Relaxed crystal structures

K3Bi4Se8 (R-3m), relaxed in r2SCAN+rVV10:
{"group": "R-3m", "cell": {"a": 8.335, "c": 23.48}, "sites": [["K", "9e", 0.5, 0, 0], ["Bi", "3b", 0, 0, 0.5], ["Bi", "9d", 0.5, 0, 0.5], ["Se", "6c", 0, 0, 0.2386], ["Se", "18h", 0.499, 0.501, 0.2378]]}

Tl3Bi2Se5 (C2/m), relaxed in r2SCAN+rVV10:
{"group": "C2/m", "cell": {"a": 15.018, "b": 4.229, "c": 10.499, "beta": 120.45}, "sites": [["Tl", "2a", 0, 0, 0], ["Tl", "4i", 0.5944, 0, 0.3949], ["Bi", "4i", 0.7974, 0, 0.2021], ["Se", "4i", 0.3818, 0, 0.0892], ["Se", "4i", 0.2124, 0, 0.2985], ["Se", "2c", 0, 0, 0.5]]}

Na5Bi4Se9 (C2/m), relaxed in r2SCAN+rVV10:
{"group": "C2/m", "cell": {"a": 14.266, "b": 4.122, "c": 17.222, "beta": 112.24}, "sites": [["Na", "2a", 0, 0, 0], ["Na", "4i", 0.5572, 0, 0.2236], ["Na", "4i", 0.112, 0, 0.4461], ["Bi", "4i", 0.7814, 0, 0.1133], ["Bi", "4i", 0.3341, 0, 0.3386], ["Se", "4i", 0.3869, 0, 0.0552], ["Se", "4i", 0.1741, 0, 0.1682], ["Se", "4i", 0.941, 0, 0.2763], ["Se", "4i", 0.7265, 0, 0.3849], ["Se", "2d", 0.5, 0, 0.5]]}

Rb4Bi5Se10 (C2/m), relaxed in r2SCAN+rVV10:
{"group": "C2/m", "cell": {"a": 7.268, "b": 20.973, "c": 8.502, "beta": 106.38}, "sites": [["Rb", "4g", 0, 0.1936, 0], ["Rb", "4g", 0, 0.4053, 0], ["Bi", "2d", 0, 0.5, 0.5], ["Bi", "4h", 0, 0.1002, 0.5], ["Bi", "4h", 0, 0.3018, 0.5], ["Se", "4i", 0.2274, 0, 0.7008], ["Se", "8j", 0.2398, 0.2004, 0.7082], ["Se", "8j", 0.2321, 0.4002, 0.7023]]}

Cs4Bi5Se10 (C2/m), relaxed in r2SCAN+rVV10:
{"group": "C2/m", "cell": {"a": 7.293, "b": 21.029, "c": 8.891, "beta": 105.65}, "sites": [["Cs", "4g", 0, 0.1921, 0], ["Cs", "4g", 0, 0.4053, 0], ["Bi", "2d", 0, 0.5, 0.5], ["Bi", "4h", 0, 0.1001, 0.5], ["Bi", "4h", 0, 0.3015, 0.5], ["Se", "4i", 0.224, 0, 0.6909], ["Se", "8j", 0.2356, 0.2008, 0.6971], ["Se", "8j", 0.229, 0.4006, 0.692]]}

K4Sr3Bi3Se10 (C2/m), relaxed in r2SCAN+rVV10:
{"group": "C2/m", "cell": {"a": 7.47, "b": 21.793, "c": 7.875, "beta": 108.77}, "sites": [["Sr", "2a", 0, 0, 0], ["K", "4g", 0, 0.197, 0], ["K", "4g", 0, 0.3959, 0], ["Bi", "2d", 0, 0.5, 0.5], ["Sr", "4h", 0, 0.1001, 0.5], ["Bi", "4h", 0, 0.2965, 0.5], ["Se", "4i", 0.2518, 0, 0.7319], ["Se", "8j", 0.2423, 0.2071, 0.717], ["Se", "8j", 0.2378, 0.4061, 0.7287]]}

K4Pb3Bi3Se10 (C2/m), relaxed in r2SCAN+rVV10:
{"group": "C2/m", "cell": {"a": 7.395, "b": 21.573, "c": 7.839, "beta": 108.54}, "sites": [["Pb", "2a", 0, 0, 0], ["K", "4g", 0, 0.1971, 0], ["K", "4g", 0, 0.3961, 0], ["Bi", "2d", 0, 0.5, 0.5], ["Pb", "4h", 0, 0.098, 0.5], ["Bi", "4h", 0, 0.2972, 0.5], ["Se", "4i", 0.2467, 0, 0.7343], ["Se", "8j", 0.2396, 0.2044, 0.7168], ["Se", "8j", 0.2426, 0.4046, 0.729]]}

Rb4Bi5Se10 (P-1), relaxed in r2SCAN+rVV10:
{"group": "P-1", "cell": {"a": 7.271, "b": 11.093, "c": 9.47, "alpha": 70.67, "beta": 104.73, "gamma": 70.7}, "sites": [["Rb", "2i", 0.8083, 0.3856, -0.0004], ["Rb", "2i", 0.5915, 0.8106, -0.0005], ["Bi", "1b", 0, 0, 0.5], ["Bi", "2i", 0.7929, 0.4038, 0.4961], ["Bi", "2i", 0.6084, 0.8009, 0.5027], ["Se", "2i", 0.3784, 0.7156, 0.7086], ["Se", "2i", 0.1715, 0.1212, 0.7], ["Se", "2i", 0.9827, 0.5151, 0.7094], ["Se", "2i", 0.7708, 0.9246, 0.7032], ["Se", "2i", 0.5761, 0.3154, 0.7015]]}

Na5Bi4Se9 (C2/m), relaxed in r2SCAN:
{"group": "C2/m", "cell": {"a": 14.394, "b": 4.146, "c": 17.331, "beta": 112.34}, "sites": [["Na", "2a", 0, 0, 0], ["Na", "4i", 0.5576, 0, 0.2237], ["Na", "4i", 0.1119, 0, 0.4464], ["Bi", "4i", 0.782, 0, 0.1135], ["Bi", "4i", 0.3345, 0, 0.3384], ["Se", "4i", 0.3859, 0, 0.0551], ["Se", "4i", 0.176, 0, 0.1685], ["Se", "4i", 0.9403, 0, 0.2761], ["Se", "4i", 0.7279, 0, 0.3843], ["Se", "2d", 0.5, 0, 0.5]]}
